Relaxed surfaces of AgCd2AlS4 (I-42m)

Miller indices refer to the conventional cell with roughly a = 5.8 Å, c = 10.9 Å. A slab's termination, or an adsorbate's site, needn't be the most stable one. Unless it was free, the lattice is the bulk crystal's, which may come from another functional.

A (101) slab (6 Ag, 6 Al, 12 Cd and 24 S atoms), relaxed in PBEsol:
48
Lattice="5.732 0 0 0 12.4263 0 0 0 29.6573" pbc="T T F"
S 4.625 4.468 7.781
S 1.739 10.484 7.834
Ag 5.722 11.954 8.257
Cd 3.072 3.115 8.9
S 1.413 6.602 9.033
Cd 0.327 8.783 8.976
S 3.911 0.633 9.212
Al 5.685 4.983 9.631
Al 2.784 11.147 9.717
S 1.198 3.197 10.42
S 4.105 9.391 10.358
Cd 5.673 1.099 11.011
Cd 2.826 7.262 10.971
S 4.417 5.421 11.49
S 1.471 11.599 11.52
Ag 2.857 3.595 12.28
Ag 5.681 9.721 12.298
S 1.534 7.926 13.046
S 4.371 1.733 13.076
Cd 5.716 6.008 13.55
Cd 2.827 12.232 13.553
S 4.152 10.208 14.245
S 1.308 3.987 14.253
Al 5.705 2.254 14.837
Al 2.839 8.453 14.821
S 1.286 0.499 15.413
S 4.174 6.721 15.404
Cd 2.85 4.699 16.107
Cd 5.693 10.901 16.105
S 4.4 2.781 16.612
S 1.505 8.974 16.582
Ag 2.815 0.986 17.359
Ag 5.723 7.112 17.377
S 4.337 11.535 18.137
S 1.551 5.286 18.167
Cd 2.807 9.608 18.647
Cd 5.692 3.445 18.687
S 4.064 7.51 19.237
S 1.239 1.316 19.299
Al 5.65 11.987 19.94
Al 2.819 5.724 20.027
S 1.045 10.075 20.446
S 4.279 4.105 20.625
Cd 3.193 1.924 20.681
Cd 0.206 7.592 20.757
Ag 2.856 11.179 21.4
S 4.605 0.223 21.823
S 1.759 6.239 21.876

A (102) slab (6 Ag, 6 Al, 12 Cd and 24 S atoms), relaxed in PBEsol:
48
Lattice="5.732 0 0 0 15.9054 0 0 0 24.6343" pbc="T T F"
S 4.354 7.871 6.964
S 4.129 11.99 6.99
S 4.547 3.784 7.39
S 4.146 15.606 7.351
Ag 3.291 5.877 7.833
Cd 3.193 9.814 7.765
Al 3.197 13.703 7.933
Cd 3.175 1.911 8.038
Cd 5.589 7.723 9.084
Ag 5.464 11.714 9.086
Al 5.672 3.856 9.306
S 1.303 5.661 9.317
S 1.444 13.648 9.284
Cd 5.727 15.713 9.318
S 1.224 1.956 9.498
S 1.379 9.786 9.473
S 4.365 3.77 11.179
S 4.153 7.916 11.243
S 4.061 11.556 11.216
Cd 2.827 5.774 11.323
Al 2.746 9.686 11.283
Ag 2.862 1.756 11.434
Cd 2.753 13.7 11.487
S 4.358 15.626 11.46
Cd 5.619 11.603 13.148
Ag 5.728 7.642 13.201
S 1.492 9.677 13.174
Cd 5.693 3.624 13.311
S 1.287 1.482 13.391
S 1.195 13.747 13.418
Al 5.612 15.617 13.351
S 1.499 5.628 13.455
S 4.09 7.442 15.137
S 4.245 15.518 15.161
S 4.169 3.737 15.317
Al 2.806 5.542 15.328
Cd 2.861 9.59 15.316
S 4.31 11.656 15.351
Ag 2.598 13.589 15.548
Cd 2.723 1.675 15.551
Cd 0.309 7.487 16.597
Al 0.331 11.6 16.701
Ag 0.425 3.521 16.801
Cd 0.327 15.489 16.869
S 1.681 5.614 17.244
S 1.28 9.697 17.284
S 1.263 13.313 17.645
S 1.488 1.527 17.67

A (110) slab (3 Ag, 3 Al, 6 Cd and 12 S atoms), relaxed in PBEsol with the first 8 atoms held:
24
Lattice="6.8423 0 0 -2.0404 6.531 0 0 0 24.6863" pbc="T T F"
Ag 0 0 11.253
S 2.317 1.002 11.253
Al 2.401 3.266 11.253
S 4.537 4.02 11.253
S 1.375 4.02 13.126
Cd 3.421 0 13.28
Cd -1.02 3.266 13.28
S 5.816 0.754 13.433
S 2.171 0.705 7.043
S 4.777 4.248 7.043
Ag 2.77 2.994 7.702
Al -1.731 6.303 7.715
Cd 3.36 0.032 9.143
S 5.765 0.792 9.106
Cd 5.774 3.314 9.143
S 1.326 4.056 9.432
S 2.133 0.828 15.287
S 4.648 4.248 15.287
Al -2.023 6.518 15.314
Ag 2.178 3.429 15.488
Cd -0.607 3.141 16.84
Cd 1.622 6.174 16.84
S 5.883 0.705 17.201
S 1.433 3.977 17.799

A (001) slab (3 Ag, 3 Al, 6 Cd and 12 S atoms), relaxed in PBEsol:
24
Lattice="5.732 0 0 0 5.732 0 0 0 30.9379" pbc="T T F"
Cd 0 2.866 8.496
S 1.475 1.062 8.608
S 4.257 4.67 8.608
Ag 2.866 2.866 9.771
Al 0 0 9.97
S 4.419 1.374 11.227
S 1.313 4.358 11.227
Cd 2.866 0 12.664
Cd 0 2.866 12.764
S 1.557 1.524 14.196
S 4.175 4.208 14.196
Ag 0 0 15.469
Al 2.866 2.866 15.469
S 4.175 1.524 16.741
S 1.557 4.208 16.741
Cd 0 2.866 18.174
Cd 2.866 0 18.273
S 1.313 1.374 19.711
S 4.419 4.358 19.711
Al 0 0 20.968
Ag 2.866 2.866 21.167
S 4.257 1.062 22.33
S 1.475 4.67 22.33
Cd 0 2.866 22.442
